Relaxed surfaces of MgIn2As4K2Cs2 (C2/m)

Miller indices refer to the conventional cell with roughly a = 16.9 Å, b = 6.7 Å, c = 14.1 Å, beta = 114.7°. A slab's termination, or an adsorbate's site, needn't be the most stable one. Unless it was free, the lattice is the bulk crystal's, which may come from another functional.

A (001) slab (8 As, 4 Cs, 4 In, 4 K and 2 Mg atoms), relaxed in r2SCAN+rVV10:
22
Lattice="6.6588 0 0 -3.3294 8.3714 0 0 0 28.8776" pbc="T T F"
Cs 3.329 7.56 8.262
As 0 7.733 9.589
Cs 0 3.89 10.093
As 3.329 5.061 10.916
In -1.65 7.007 11.522
In 1.65 7.007 11.522
K 3.329 1.887 11.73
As 0 0.7 12.386
As 0 6.381 13.681
K 3.329 5.159 14.255
Mg 1.658 0 14.439
Mg 5.001 0 14.439
K 0 3.213 14.623
As 3.329 1.991 15.196
As 3.329 7.672 16.492
K 0 6.484 17.148
In 1.679 1.365 17.356
In 4.98 1.365 17.356
As 0 3.311 17.961
Cs 3.329 4.481 18.785
As 3.329 0.639 19.289
Cs 0 0.811 20.616

A (100) slab (16 As, 8 Cs, 8 In, 8 K and 4 Mg atoms), relaxed in r2SCAN+rVV10:
44
Lattice="6.6588 0 0 0 14.3186 0 0 0 29.6189" pbc="T T F"
K 0 9.083 8.153
K 3.329 12.425 8.171
Cs 0 2.292 9.036
Cs 3.329 4.835 8.972
As 0 6.096 9.496
As 3.329 9.19 9.48
As 0 12.303 9.506
As 3.329 1.053 9.559
In 1.66 7.506 10.993
In 4.998 7.506 10.993
Mg 1.671 10.743 10.981
Mg 4.988 10.743 10.981
In 1.667 13.959 11.061
In 4.992 13.959 11.061
As 3.329 6.122 12.502
As 0 9.182 12.465
As 3.329 12.271 12.529
As 0 0.999 12.608
Cs 3.329 2.305 13.16
Cs 0 4.821 13.175
K 3.329 9.199 13.842
K 0 12.249 13.845
K 3.329 5.646 15.773
K 0 8.695 15.777
Cs 3.329 13.073 16.444
Cs 0 1.27 16.459
As 3.329 2.576 17.01
As 0 5.624 17.09
As 0 11.772 17.117
As 3.329 8.713 17.154
In 1.663 3.935 18.557
In 4.996 3.935 18.557
Mg 1.659 7.152 18.638
Mg 5 7.152 18.638
In 1.669 10.389 18.626
In 4.99 10.389 18.626
As 0 2.523 20.059
As 3.329 5.591 20.112
As 0 8.704 20.139
As 3.329 11.799 20.123
Cs 3.329 1.284 20.583
Cs 0 13.06 20.647
K 0 5.47 21.448
K 3.329 8.812 21.465

A (20-1) slab (16 As, 8 Cs, 8 In, 8 K and 4 Mg atoms), relaxed in r2SCAN+rVV10:
44
Lattice="6.6588 0 0 3.3294 13.136 0 0 0 34.8843" pbc="T T F"
Cs 6.659 4.875 8.37
As 3.329 4.377 9.505
K 3.329 1.175 10.031
As 6.659 1.853 11.19
In 1.673 4.09 11.544
In 4.986 4.09 11.544
Cs 3.329 7.445 11.726
K 3.329 11.704 11.893
As 6.659 6.08 11.998
As 6.659 12.436 12.921
Mg 1.675 1.427 13.3
Mg 4.984 1.427 13.3
As 3.329 3.561 13.724
As 3.329 9.903 14.637
K 6.659 4.299 14.795
Cs 6.659 8.528 14.896
In 4.998 11.893 15.122
In 8.32 11.893 15.122
As 6.659 0.971 15.392
K 3.329 1.775 16.528
Cs 3.329 6.509 16.466
As 6.659 11.618 17.151
As 6.659 5.813 17.733
K 6.659 2.52 18.356
Cs 3.329 10.922 18.418
As 3.329 3.324 19.492
In 1.661 5.538 19.762
In 4.998 5.538 19.762
Cs 6.659 8.903 19.989
K 6.659 13.132 20.09
As 3.329 7.528 20.248
As 6.659 0.734 21.16
Mg 1.654 2.868 21.585
Mg 5.005 2.868 21.585
As 6.659 4.995 21.963
As 6.659 11.351 22.887
K 3.329 5.727 22.991
Cs 3.329 9.986 23.158
In 1.657 0.205 23.34
In 5.002 0.205 23.34
As 3.329 2.442 23.695
K 6.659 3.12 24.853
As 3.329 13.054 25.379
Cs 6.659 12.556 26.514

A (110) slab (16 As, 8 Cs, 8 In, 8 K and 4 Mg atoms), relaxed in r2SCAN+rVV10:
44
Lattice="9.0092 0 0 -3.3178 13.139 0 0 0 27.4067" pbc="T T F"
K -2.518 11.072 7.959
As 0.389 1.128 8.124
Cs 3.343 5.218 8.362
As 4.515 8.631 8.802
In 2.836 10.367 9.346
Mg 7.246 0.605 9.418
In -0.306 3.2 9.357
K 3.383 0.765 9.547
Cs -1.446 7.16 9.644
As 0.305 10.567 9.852
As 6.039 2.966 10.081
As 0.791 4.65 11.174
As 3.813 12.112 11.45
Cs 2.689 7.784 11.898
K 0.491 1.191 12.046
Mg 5.941 1.28 12.222
In 7.345 4.295 12.2
In 1.283 11.439 12.155
Cs -2.238 10.021 12.368
K 3.741 4.052 12.511
As 3.463 0.701 13.106
As 6.095 6.414 13.07
As 7.173 2.497 14.301
As 1.223 9.923 14.337
K 3.577 12.285 14.896
Cs 0.547 6.316 15.038
Mg 4.695 1.917 15.185
In -0.027 12.042 15.206
In 6.036 4.897 15.251
K 1.136 2.007 15.361
Cs 4.629 8.553 15.508
As 3.505 4.225 15.957
As -2.482 11.686 16.232
As 4.597 0.232 17.326
As 7.013 5.769 17.554
Cs -0.245 9.177 17.763
K 7.253 2.432 17.86
Mg 3.39 2.593 17.989
In -1.385 13.136 18.05
In 4.482 5.97 18.06
As 2.803 7.706 18.605
Cs 3.976 11.118 19.045
As 1.238 2.07 19.283
K 0.827 5.264 19.447

A (110) slab (24 As, 12 Cs, 12 In, 12 K and 6 Mg atoms), relaxed in r2SCAN+rVV10:
66
Lattice="9.0092 0 0 -3.3178 13.139 0 0 0 33.5016" pbc="T T F"
As 0.429 1.225 8.148
K -2.621 11.128 8.122
Cs 3.225 5.173 8.3
As 4.375 8.627 8.607
In 2.74 10.36 9.257
Mg 7.267 0.661 9.4
In -0.337 3.268 9.376
K 3.408 0.731 9.56
Cs -1.57 7.214 9.619
As 0.246 10.551 9.92
As 5.992 2.977 10.067
As 0.699 4.749 11.201
As 3.849 12.117 11.372
Cs 2.785 7.823 11.819
K 0.508 1.243 12.108
Mg 5.95 1.267 12.219
In 7.24 4.285 12.17
In 1.353 11.421 12.155
K 3.634 3.993 12.571
Cs -2.195 10.045 12.608
As 3.503 0.675 13.132
As 5.946 6.375 13.076
As 7.183 2.492 14.31
As 1.39 9.888 14.329
Cs 0.442 6.238 14.598
K 3.685 12.247 14.867
Mg 4.691 1.858 15.245
In 6.011 4.849 15.234
In 0.076 11.988 15.205
K 1.114 1.772 15.679
Cs 4.718 8.317 15.89
As 3.475 4.127 16.143
As -2.36 11.594 16.115
As 4.701 0.137 17.359
As 7.218 5.808 17.387
Cs 0.14 9.086 17.611
K 7.061 2.491 17.823
Mg 3.484 2.406 18.257
In 4.781 5.415 18.297
In -1.153 12.554 18.267
K 1.173 5.156 18.634
Cs 4.415 11.165 18.904
As 0.993 1.771 19.192
As 3.468 7.515 19.172
As 4.672 3.588 20.369
As -1.088 11.027 20.425
K 4.541 0.27 20.931
Cs 7.052 7.358 20.894
Mg 2.225 2.997 21.283
In 3.504 5.981 21.347
In -2.383 13.118 21.332
K 7.667 3.021 21.393
Cs 2.073 9.58 21.682
As 1.008 5.286 22.129
As 4.158 12.654 22.301
As 2.183 1.287 23.435
As 4.611 6.852 23.582
K 4.767 3.532 23.942
Cs 6.427 10.189 23.882
In 8.512 0.995 24.125
Mg 0.909 3.602 24.102
In 2.117 7.043 24.245
As 0.482 8.776 24.895
Cs 1.633 12.229 25.201
As 7.746 3.039 25.354
K -1.53 6.275 25.379

A (11-2) slab (24 As, 12 Cs, 12 In, 12 K and 6 Mg atoms), relaxed in r2SCAN+rVV10:
66
Lattice="9.0092 0 0 1.6037 16.424 0 0 0 29.5908" pbc="T T F"
K 2.419 8.17 8.035
K 8.411 5.733 8.349
As 8.348 9.142 8.253
As 5.204 5.844 8.449
Cs 7.995 16.259 8.465
In 6.02 8.401 8.679
Cs 6.01 12.132 8.78
Mg 3.149 4.475 9.018
In 1.274 0.633 9.234
As 3.453 1.931 9.181
As 2.548 14.547 9.183
As 4.319 9.403 10.453
Cs 1.133 11.469 10.484
K 5.78 3.41 10.945
In 4.307 6.765 10.864
As 1.74 5.505 10.991
As 8.557 1.589 11.199
Mg 1.981 2.801 11.291
In 10.16 15.23 11.348
As 7.725 14.23 11.476
K 4.806 15.65 11.654
Cs 8.046 8.109 11.822
As 5.485 5.909 13.11
Cs 5.338 11.964 13.13
K 8.442 4.335 13.378
In 3.09 4.869 13.389
K 6.089 0.502 13.56
Mg 0.673 0.917 13.621
As 3.108 2.076 13.644
In 8.831 13.368 13.718
Cs 3.075 8.635 13.833
As 2.339 14.629 13.798
As 8.981 10.779 14.136
As 1.632 5.645 15.455
As 8.274 1.795 15.793
Cs 7.538 7.789 15.758
In 1.782 3.056 15.872
As 7.505 14.348 15.947
Mg 9.94 15.507 15.97
K 4.524 15.922 16.031
In 7.523 11.555 16.202
K 2.17 12.089 16.213
Cs 5.275 4.46 16.46
As 5.128 10.515 16.481
Cs 2.567 8.315 17.769
K 5.807 0.774 17.937
As 2.888 2.193 18.115
In 0.452 1.194 18.243
Mg 8.632 13.623 18.3
As 2.056 14.835 18.392
As 8.872 10.919 18.599
K 4.832 13.014 18.646
In 6.306 9.659 18.727
Cs 9.48 4.955 19.107
As 6.294 7.021 19.138
As 8.065 1.877 20.408
As 7.16 14.493 20.41
In 9.339 15.791 20.357
Mg 7.463 11.949 20.573
Cs 4.603 4.292 20.811
In 4.593 8.023 20.911
Cs 2.618 0.165 21.126
As 5.409 10.58 21.142
K 2.201 10.691 21.242
As 2.264 7.282 21.337
K 8.194 8.254 21.556

A (11-1) slab (16 As, 8 Cs, 8 In, 8 K and 4 Mg atoms), relaxed in r2SCAN+rVV10 with the first 18 atoms held:
44
Lattice="9.0092 0 0 -0.8571 13.5243 0 0 0 28.9037" pbc="T T F"
As 2.632 8.682 12.257
Cs 5.129 5.814 12.425
As -0.249 13.184 12.424
Mg 6.302 12.175 12.982
As 8.268 3.678 13.082
K 2.708 11.881 13.258
As 6.358 9.692 14.111
In 8.405 1.337 14.298
Cs 2.89 2.875 14.347
Cs 0.34 7.059 14.556
In 3.834 8.597 14.605
As 5.882 0.242 14.792
K -0.334 11.577 15.646
As 3.972 6.256 15.822
Mg 5.081 11.284 15.921
Cs 7.111 4.12 16.479
As 2.623 10.274 16.48
As 0.599 1.252 16.647
As -0.129 11.649 8.303
Cs 2.883 9.427 8.598
In 6.885 10.249 8.873
K 3.074 0.145 9.257
As 6.309 7.976 9.835
Mg 7.583 12.854 10.122
Cs 0.654 5.865 10.338
As 5.102 12.023 10.515
As 3.028 3.127 10.576
In 0.882 2.289 11.516
K 5.86 1.78 11.621
In 5.07 9.503 11.619
K -0.283 9.838 11.697
K 3.513 0.096 17.207
In 7.17 0.431 17.284
K 6.38 8.154 17.283
In 2.349 7.645 17.388
As 0.202 6.807 18.328
As 6.281 11.435 18.389
Cs 2.577 4.069 18.566
Mg 3.8 10.604 18.782
As 5.931 1.958 19.069
K 0.157 9.788 19.646
In 4.497 13.209 20.031
Cs 0.347 0.507 20.305
As 2.503 11.809 20.601

A (31-2) slab (24 As, 12 Cs, 12 In, 12 K and 6 Mg atoms), relaxed in r2SCAN+rVV10:
66
Lattice="13.0324 0 0 1.1086 13.506 0 0 0 28.3142" pbc="T T F"
Cs 8.76 4.391 8.348
K 11.156 11.712 8.294
Cs 0.69 2.499 8.46
K 7.485 8.812 8.804
In 7.756 0.88 9.113
As 10.273 1.308 9.148
Mg 5.096 11.517 9.249
As 7.68 11.968 9.538
In 2.025 8.217 9.587
As 5.965 2.642 9.766
As 4.431 9.079 9.974
As 1.044 5.943 10.208
As 3.471 13.299 10.227
As 13.196 10.084 10.378
As 9.659 7.18 10.654
In 5.045 0.431 10.847
In 12.202 7.627 11.098
Mg 2.664 10.856 11.097
K 13.166 13.339 11.463
Cs 6.401 5.908 11.66
K 9.774 10.401 11.734
Cs 11.48 3.983 11.869
Cs 3.27 3.4 12.152
K 5.961 10.586 12.548
Cs 8.311 1.474 12.737
K 2.517 7.549 12.926
In 3.542 13.332 12.975
Mg 13.119 10.141 13.136
In 9.706 7.004 13.3
As 4.975 0.295 13.515
As 2.639 10.803 13.818
As 0.601 1.474 13.925
As 12.295 7.719 14.005
As 11.432 11.957 14.309
As 8.985 4.696 14.389
As 8.055 8.874 14.496
As 4.611 5.876 14.8
In 14.021 12.673 15.014
Mg 10.608 9.536 15.179
In 7.152 6.345 15.339
K 8.177 12.127 15.388
Cs 1.275 4.696 15.577
K 4.734 9.091 15.766
Cs 6.316 2.771 16.162
Cs 11.138 2.187 16.445
K 0.921 9.275 16.58
Cs 3.185 0.263 16.654
K 10.561 6.337 16.852
Mg 8.03 8.821 17.217
In 11.524 12.05 17.217
In 4.541 5.74 17.467
As 1.035 12.496 17.66
As 10.531 9.593 17.936
As 8.542 0.228 18.106
As 7.223 6.378 18.087
As 6.263 10.597 18.341
As 3.621 3.529 18.548
In 8.67 11.46 18.728
As 3.015 7.708 18.776
Mg 5.598 8.159 19.065
As 12.346 4.863 19.166
In 1.829 5.291 19.201
K 3.209 10.865 19.51
Cs 8.896 3.671 19.854
Cs 0.825 1.78 19.966
K 12.571 7.965 20.02

A (201) slab (16 As, 8 Cs, 8 In, 8 K and 4 Mg atoms), relaxed in r2SCAN+rVV10:
44
Lattice="6.6588 0 0 3.3294 19.4333 0 0 0 30.4718" pbc="T T F"
Cs 3.329 15.971 8.268
K 3.329 0.479 9.247
As 6.659 16.656 9.303
As 6.659 0.042 10.501
K 6.659 3.467 10.526
In 5.006 17.339 11.246
In 8.312 17.339 11.246
As 3.329 2.851 11.719
Cs 6.659 13.996 12.03
As 3.329 15.46 12.024
Mg 1.66 0.848 12.506
Mg 4.999 0.848 12.506
Cs 3.329 6.918 12.806
As 6.659 5.615 12.946
As 6.659 18.285 13.273
In 1.67 3.747 13.796
In 4.989 3.747 13.796
Cs 6.659 9.211 13.787
As 6.659 1.636 14.53
K 3.329 17.702 14.524
K 3.329 13.452 14.642
As 3.329 10.144 14.743
As 3.329 4.443 15.729
K 3.329 1.136 15.83
As 6.659 12.951 15.942
K 6.659 16.318 15.947
Cs 6.659 5.376 16.685
In 4.989 10.84 16.676
In 8.329 10.84 16.676
As 3.329 15.736 17.199
As 6.659 8.972 17.526
Cs 3.329 7.669 17.666
Mg 4.999 13.739 17.966
Mg 8.318 13.739 17.966
Cs 6.659 0.591 18.442
As 6.659 18.56 18.448
As 3.329 11.737 18.753
In 4.983 16.681 19.226
In 8.335 16.681 19.226
K 6.659 11.12 19.946
As 6.659 14.545 19.971
K 3.329 14.108 21.225
As 3.329 17.364 21.168
Cs 6.659 18.049 22.204

A (112) slab (24 As, 12 Cs, 12 In, 12 K and 6 Mg atoms), relaxed in r2SCAN+rVV10:
66
Lattice="9.0092 0 0 0.7698 19.5394 0 0 0 28.2941" pbc="T T F"
K 0.546 1.459 8.313
Cs 9.32 15.164 8.399
Cs 4.912 17.491 8.436
K 0.412 5.858 8.691
In 6.1 1.133 9.037
Mg 5.72 5.804 9.245
As 8.296 18.555 9.174
As 7.111 3.595 9.558
In 6.112 10.249 9.583
As 3.57 1.268 9.713
As 7.103 7.891 9.966
As 7.161 12.522 10.113
As 3.314 5.831 10.263
As 3.535 10.379 10.423
As 3.313 14.958 10.58
In 4.606 3.417 10.856
In 4.69 12.782 11.064
Mg 4.639 8.034 11.166
K 1.06 8.311 11.524
K 1.146 12.596 11.566
Cs 2.161 18.244 11.61
Cs 7.023 15.714 11.897
Cs 1.167 2.788 12.235
K 7.042 5.718 12.542
Cs 6.012 0.311 12.624
K 7.022 10.278 12.918
In 3.402 5.739 13.028
Mg 3.51 10.406 13.169
In 3.479 15.074 13.209
As 4.736 3.515 13.52
As 4.731 8.058 13.901
As 0.977 6.019 14.03
As 4.691 12.686 13.978
As 1.024 10.491 14.317
As 4.737 17.158 14.264
As 0.983 15.119 14.393
As 0.209 0.122 14.774
In 2.236 8.102 15.085
Mg 2.204 12.771 15.125
In 2.312 17.438 15.266
K 7.701 12.899 15.376
Cs 7.942 3.326 15.67
K 7.682 17.459 15.752
Cs 3.777 0.849 16.059
Cs 7.7 7.463 16.397
Cs 3.554 4.933 16.684
K 4.568 10.581 16.728
K 4.654 14.866 16.77
Mg 1.075 15.143 17.128
In 1.024 10.395 17.23
In 0.338 0.221 17.439
As 2.401 8.219 17.714
As 2.18 12.798 17.872
As 2.4 17.346 18.031
As 7.562 10.655 18.181
As 7.62 15.286 18.328
As 1.374 2.37 18.581
As 6.843 0.043 18.736
In 8.612 12.928 18.712
Mg 9.004 17.373 19.049
As 6.427 4.622 19.12
In 7.854 2.504 19.257
K 5.303 17.319 19.603
Cs 0.802 5.685 19.858
Cs 5.403 8.013 19.895
K 4.399 2.179 19.981

A (021) slab (32 As, 16 Cs, 16 In, 16 K and 8 Mg atoms), relaxed in r2SCAN+rVV10 with the first 40 atoms held:
88
Lattice="13.5514 0 0 2.7755 16.5111 0 0 0 30.2982" pbc="T T F"
As 2.645 8.772 12.435
K 1.968 1.61 12.569
In 9.726 1.997 12.799
As 3.417 4.575 12.81
In 11.113 10.253 12.804
Cs 5.462 11.563 13.03
As 6.493 15.352 13.131
Mg 12.321 0.207 13.549
Cs 6.437 6.793 13.481
Mg 13.715 8.461 13.525
Cs 6.048 1.875 13.592
As 8.768 9.827 13.943
Cs 9.799 13.616 14.043
As 9.068 4.093 14.264
In 2.759 6.671 14.275
In 4.148 14.926 14.27
K 10.517 7.058 14.505
As 12.616 16.408 14.639
As 12.863 10.61 14.949
K 12.256 3.474 15.099
K 14.35 13.587 15.199
As 13.743 6.451 15.349
As 0.439 0.653 15.659
K 2.538 10.003 15.793
In 8.907 2.135 16.028
In 10.296 10.39 16.023
As 3.987 12.968 16.034
Cs 3.256 3.445 16.255
As 4.287 7.234 16.355
Mg 11.509 0.343 16.75
Cs 7.007 15.186 16.706
Mg 12.891 8.6 16.773
Cs 6.618 10.268 16.817
As 6.562 1.709 17.168
Cs 7.593 5.498 17.268
In 1.942 6.808 17.495
As 9.638 12.486 17.488
In 3.329 15.064 17.499
K 11.087 15.451 17.73
As 10.41 8.29 17.863
As 14.587 16.319 8.209
K 2.453 13.377 8.297
As 14.582 10.228 8.571
K 4.192 9.707 8.933
As 5.611 12.741 9.387
Cs 5.264 3.536 9.457
In 10.47 1.415 9.563
In 12.365 10.445 9.705
Cs 8.693 14.717 9.674
As 5.914 7.013 9.796
Cs 8.188 9.988 10.198
Mg 12.993 0.071 10.419
Mg 14.5 8.52 10.445
As 8.162 1.577 10.675
Cs 9.319 5.282 10.689
As 11.07 12.205 11.013
In 3.849 6.623 11.144
In 5.073 14.479 11.072
K 12.662 15.028 11.246
As 12.048 8.081 11.389
As 12.243 2.241 11.76
K 14.691 11.691 11.948
K 13.741 5.166 11.964
As 2.481 14.617 12.143
As 10.574 2.444 18.155
K 11.915 5.37 18.35
K 12.866 11.895 18.334
As 14.363 14.82 18.539
As 14.558 8.98 18.91
K 0.393 2.034 19.052
In 7.982 2.582 19.226
In 9.206 10.438 19.155
As 1.985 4.856 19.285
Cs 3.736 11.779 19.61
As 4.893 15.484 19.623
Mg 10.838 0.479 19.879
Mg 12.107 8.541 19.853
Cs 4.867 7.073 20.1
As 7.141 10.048 20.503
Cs 4.362 2.344 20.624
In 14.241 6.616 20.594
In 16.136 15.646 20.735
Cs 7.791 13.525 20.841
As 7.444 4.32 20.911
K 8.863 7.354 21.365
As 12.025 6.833 21.727
K 10.602 3.684 22.001
As 12.02 0.742 22.089

A (22-1) slab (32 As, 16 Cs, 16 In, 16 K and 8 Mg atoms), relaxed in r2SCAN+rVV10 with the first 38 atoms held:
88
Lattice="9.0092 0 0 -4.1749 25.9382 0 0 0 29.7374" pbc="T T F"
Cs 7.111 5.826 12.405
In 2.606 9.559 12.641
As 6.299 13.329 12.562
In 0.517 22.528 12.646
Cs -2.977 21.02 12.949
K -3.652 25.666 12.978
As 0.599 3.072 13.223
Mg 3.841 12.473 13.336
Mg 1.763 25.444 13.314
As 0.171 8.907 13.427
K 0.247 12.251 13.672
Cs -0.428 16.898 13.701
In 7.173 2.42 14.009
In 5.087 15.389 14.004
As -0.695 24.588 14.088
Cs 2.668 6.153 14.245
K 3.539 2.031 14.328
As 0.654 20.526 14.365
As 2.564 14.436 14.735
As 3.897 10.314 15.002
As 5.807 4.224 15.373
K 2.922 22.719 15.409
Cs 3.793 18.597 15.492
As 7.156 0.162 15.65
In 1.374 9.361 15.733
In -0.712 22.33 15.729
Cs 6.889 7.852 16.037
K 6.214 12.499 16.066
As 6.29 15.843 16.311
Mg 2.62 12.277 16.401
Mg 0.523 25.244 16.424
As -3.147 21.678 16.514
Cs 0.429 3.73 16.788
K -3.071 25.022 16.759
In 5.945 2.222 17.091
In 3.855 15.191 17.096
As 0.162 11.421 17.175
Cs -0.65 18.924 17.333
As 3.636 20.952 8.437
K -3.292 23.334 8.579
Cs -2.368 19.031 8.845
As 6.416 10.801 8.932
K -0.235 13.006 9.269
As 0.47 0.564 9.42
In 1.979 22.359 9.574
Cs 0.382 8.796 9.73
In 4.39 9.612 9.78
As -0.258 16.151 9.938
Cs 3.015 3.737 10.31
As -0.539 22.14 10.264
Mg 5.156 12.444 10.409
Mg 3.113 25.507 10.411
K -0.702 25.388 10.617
As 2.659 11.699 10.949
Cs 1.789 19.025 10.95
In 8.507 2.259 11.007
In -2.428 15.668 11.017
As 3.784 7.589 11.215
K 2.561 15.13 11.251
As 5.908 1.669 11.609
As 3.034 23.484 12.058
As 4.926 17.303 12.197
K 6.262 9.913 12.615
K 0.2 14.837 17.122
As 1.535 7.447 17.541
As 3.428 1.266 17.68
As 0.553 23.081 18.129
K 3.9 9.62 18.487
As 2.677 17.161 18.522
In -0.121 9.082 18.721
In -2.045 22.491 18.73
Cs 4.672 5.725 18.788
As 3.803 13.051 18.788
K 2.989 25.3 19.12
Mg 1.305 12.306 19.328
Mg -0.827 25.181 19.326
Cs 3.446 21.013 19.427
As 7 2.61 19.473
As 6.719 8.599 19.799
In 2.071 15.138 19.957
Cs 6.079 15.954 20.007
In 4.482 2.391 20.163
As -3.018 24.186 20.317
K 6.697 11.744 20.468
As 0.045 13.949 20.805
Cs -0.18 5.719 20.892
K 0.744 1.416 21.159
As 2.825 3.798 21.301

A (210) slab (40 As, 20 Cs, 20 In, 20 K and 10 Mg atoms), relaxed in r2SCAN+rVV10:
110
Lattice="14.3186 0 0 -7.1618 20.159 0 0 0 27.6254" pbc="T T F"
K -1.283 6.861 8.22
K -2.298 16.567 8.188
As 1.18 10.948 8.402
In 0.607 13.3 8.427
As 1.47 1.277 8.456
Cs 4.606 15.907 8.613
Cs 6.353 5.745 8.7
Cs 4.894 10.468 8.708
As 9.177 11.17 8.662
As 0.811 15.77 8.815
Cs 6.108 0.482 8.92
As 9.682 0.898 8.944
In 10.603 3.184 8.946
As 10.046 5.678 8.967
In 3.043 3.124 9.11
Mg 0.097 3.37 9.105
As 1.695 5.527 9.142
Mg -3.799 13.324 9.125
As -5.361 15.504 9.104
In 7.632 13.088 9.196
K 12.805 0.222 9.321
K -1.941 10.46 9.458
K -5.325 18.767 10.454
K 1.727 8.696 10.658
As 4.86 3.314 10.939
As 5.835 13.324 11.023
Cs 8.682 8.282 11.128
As -2.166 13.41 11.106
In -0.488 15.462 11.144
Cs 2.179 18.225 11.109
As 12.82 3.334 11.159
In 11.23 5.513 11.326
In 3.422 5.556 11.289
In 7.321 15.558 11.316
Mg 0.119 5.538 11.396
Mg -3.751 15.558 11.365
As 4.843 7.757 11.519
As -2.193 17.774 11.487
As 5.935 17.78 11.536
Cs 2.282 12.734 11.628
As -1.405 7.778 11.664
Cs 8.448 2.791 11.83
K 1.538 2.304 12.079
K 9.149 12.383 12.212
K 5.01 0.76 13.128
K -1.45 10.938 13.222
As 0.925 15.544 13.387
Cs 11.86 0.325 13.498
As 1.769 5.539 13.544
As 9.84 5.525 13.588
Cs 6.059 10.347 13.646
As -5.364 15.549 13.569
In -0.49 17.739 13.714
In 3.451 7.722 13.805
Mg -3.763 17.744 13.753
In 7.287 17.754 13.821
Mg 0.182 7.732 13.872
In 11.227 7.736 13.911
Cs 4.679 15.129 13.979
As 0.898 19.951 14.037
Cs 6.04 4.992 14.127
As 1.784 9.927 14.056
As -5.349 19.936 14.082
As 9.812 9.931 14.238
K -2.131 14.538 14.403
K -1.429 4.557 14.497
K 1.589 13.093 15.413
K 2.043 3.013 15.546
Cs 9.451 2.526 15.795
Cs 8.455 12.742 15.998
As -2.176 17.698 15.961
As -1.388 7.702 16.139
As 4.803 7.696 16.09
As 5.895 17.719 16.107
Mg -3.7 19.938 16.229
Mg 0.17 9.918 16.26
In 3.417 9.918 16.309
In -7.003 19.92 16.336
In -0.492 19.963 16.3
As 5.079 1.982 16.466
Cs 8.559 7.251 16.516
In -3.093 10.014 16.481
As -1.415 12.065 16.519
Cs 2.056 17.193 16.497
As 4.903 12.152 16.602
As 13.04 2.003 16.686
K -5.307 16.78 16.968
K 1.744 6.709 17.171
K -1.64 15.016 18.168
K 5.094 5.095 18.304
In 3.105 12.388 18.429
Mg 3.484 1.947 18.521
In 0.538 2.193 18.515
As 1.78 9.972 18.521
Mg 0.218 12.152 18.5
As -5.276 19.949 18.483
In 7.297 2.133 18.68
As 8.217 4.419 18.681
Cs 11.791 4.834 18.706
As 0.692 19.798 18.658
As 9.927 9.705 18.81
Cs 5.844 15.007 18.917
Cs 4.385 19.731 18.926
Cs 6.131 9.569 19.013
As 1.561 14.306 18.964
As 2.111 4.039 19.17
In -4.188 12.176 19.199
As -4.761 14.528 19.223
K -1.283 8.908 19.437
K -2.298 18.614 19.405
